Relaxed surfaces of Al2PSe (P-3m1)

Miller indices refer to the conventional cell with roughly a = 3.8 Å, c = 14.3 Å. A slab's termination, or an adsorbate's site, needn't be the most stable one. Unless it was free, the lattice is the bulk crystal's, which may come from another functional.

A (0001) slab (4 Al, 2 P and 2 Se atoms), relaxed in r2SCAN+rVV10:
8
Lattice="3.8203 0 0 -1.9101 3.3085 0 0 0 25.0502" pbc="T T F"
Se 0 2.206 6.96
Al 1.91 1.103 8.039
P 1.91 1.103 10.33
Al 0 0 11.228
Al 0 0 13.823
P 0 2.206 14.72
Al 0 2.206 17.011
Se 1.91 1.103 18.09
